Relaxed structures: Fm-3m Ni(111) on R-3m AgScO2(0001)

7 cells of Ni(111) on 4 of AgScO2(0001), with [12-3] along [1-210]; the film is strained by −1.4% and −1.4% in the plane and +1.5% along its normal. The learned potential PET-MAD placed the film on the substrate, for up to three pairs of terminations. DFT then relaxed up to 6 Å on each side of the interface, with the rest of the substrate held and the rest of the film rigid, and the same atoms of each slab alone.

The interface (Ag12Ni42O24Sc12), relaxed in r2SCAN+rVV10:
90
Lattice="-6.3988 0 0 3.1994 -5.5415 0 0 0 43.2" pbc="T T F"
Ag -3.1 -3.63 6.727
Ag -4.7 -0.859 6.727
O -3.185 -5.528 8.12
O -4.785 -2.757 8.12
O -1.613 -2.772 8.201
O -3.213 -0.001 8.201
Sc 1.581 -4.622 9.133
Sc -0.019 -1.852 9.133
Sc -1.582 -4.601 9.257
Sc -3.182 -1.83 9.257
O -3.227 -3.706 10.222
O 0.024 -3.676 10.212
O -4.827 -0.935 10.222
O -1.576 -0.906 10.212
Ag -3.199 -3.694 12.274
Ag 0 -3.694 12.274
Ag -4.799 -0.924 12.274
Ag -1.6 -0.924 12.274
O -3.199 -3.694 14.341
O 0 -3.694 14.341
O -4.799 -0.924 14.341
O -1.6 -0.924 14.341
Sc -1.6 -2.771 15.37
Sc 1.6 -2.771 15.37
Sc -3.199 0 15.37
Sc 0 0 15.37
O -1.6 -4.618 16.398
O 1.6 -4.618 16.398
O -3.199 -1.847 16.398
O 0 -1.847 16.398
Ag -1.6 -4.618 18.465
Ag 1.6 -4.618 18.465
Ag -3.199 -1.847 18.465
Ag 0 -1.847 18.465
O -1.624 -4.649 20.547
O 1.639 -4.593 20.509
O -3.24 -1.862 20.541
O 0.054 -1.825 20.52
Sc -1.608 -0.926 21.448
Sc -0.003 -3.704 21.487
Sc -3.183 -3.687 21.622
Sc -4.774 -0.919 21.689
O -1.57 -2.747 22.528
O 0.069 -5.517 22.565
O -0.046 -0.024 22.635
O 1.553 -2.812 22.654
Ag 1.554 -4.683 24.155
Ag -0.389 -1.946 24.181
Ni -1.969 -5.257 26.278
Ni 0.304 -4.448 26.334
Ni -3.787 -3.669 26.309
Ni -1.507 -2.883 26.314
Ni -3.324 -1.286 26.274
Ni -1.047 -0.512 26.306
Ni 0.811 -2.089 26.365
Ni -3.326 -4.988 28.314
Ni -1.051 -4.197 28.311
Ni 1.246 -3.402 28.337
Ni -2.873 -2.612 28.3
Ni -0.587 -1.82 28.327
Ni -4.686 -1.024 28.31
Ni -2.413 -0.234 28.314
Ni -0.585 -5.511 30.337
Ni 1.703 -4.724 30.336
Ni -2.415 -3.926 30.335
Ni -0.13 -3.142 30.338
Ni -4.24 -2.344 30.334
Ni -1.956 -1.553 30.332
Ni 0.332 -0.762 30.329
Ni -1.956 -5.246 32.354
Ni 0.329 -4.455 32.354
Ni -3.784 -3.663 32.354
Ni -1.499 -2.871 32.354
Ni 0.786 -2.08 32.354
Ni -3.327 -1.288 32.354
Ni -1.042 -0.496 32.354
Ni -3.328 -4.982 34.388
Ni -1.042 -4.191 34.388
Ni 1.243 -3.399 34.388
Ni -2.87 -2.607 34.388
Ni -0.585 -1.816 34.388
Ni -4.699 -1.024 34.388
Ni -2.413 -0.232 34.388
Ni -0.585 -5.51 36.422
Ni 1.7 -4.718 36.422
Ni -2.413 -3.927 36.422
Ni -0.128 -3.135 36.422
Ni -4.242 -2.343 36.422
Ni -1.956 -1.552 36.422
Ni 0.329 -0.76 36.422

The strained slab of Fm-3m Ni(111) alone (Ni42), relaxed in r2SCAN+rVV10:
42
Lattice="-6.3988 0 0 3.1994 -5.5415 0 0 0 24" pbc="T T F"
Ni -1.959 -5.251 6.968
Ni 0.326 -4.459 6.968
Ni -3.788 -3.667 6.968
Ni -1.502 -2.876 6.968
Ni 0.783 -2.084 6.968
Ni -3.331 -1.292 6.968
Ni -1.045 -0.501 6.968
Ni -3.327 -4.985 8.969
Ni -1.042 -4.193 8.969
Ni 1.243 -3.401 8.969
Ni -2.87 -2.61 8.969
Ni -0.585 -1.818 8.969
Ni -4.699 -1.026 8.969
Ni -2.413 -0.235 8.969
Ni -0.586 -5.514 10.989
Ni 1.699 -4.722 10.989
Ni -2.414 -3.93 10.989
Ni -0.129 -3.139 10.989
Ni -4.242 -2.347 10.989
Ni -1.957 -1.556 10.989
Ni 0.328 -0.764 10.989
Ni -1.958 -5.252 13.017
Ni 0.327 -4.46 13.017
Ni -3.786 -3.669 13.017
Ni -1.501 -2.877 13.017
Ni 0.784 -2.085 13.017
Ni -3.329 -1.294 13.017
Ni -1.044 -0.502 13.017
Ni -3.329 -4.988 15.051
Ni -1.044 -4.196 15.051
Ni 1.241 -3.405 15.051
Ni -2.872 -2.613 15.051
Ni -0.587 -1.821 15.051
Ni -4.7 -1.03 15.051
Ni -2.415 -0.238 15.051
Ni -0.587 -5.516 17.084
Ni 1.698 -4.724 17.084
Ni -2.415 -3.932 17.084
Ni -0.13 -3.141 17.084
Ni -4.243 -2.349 17.084
Ni -1.958 -1.558 17.084
Ni 0.327 -0.766 17.084
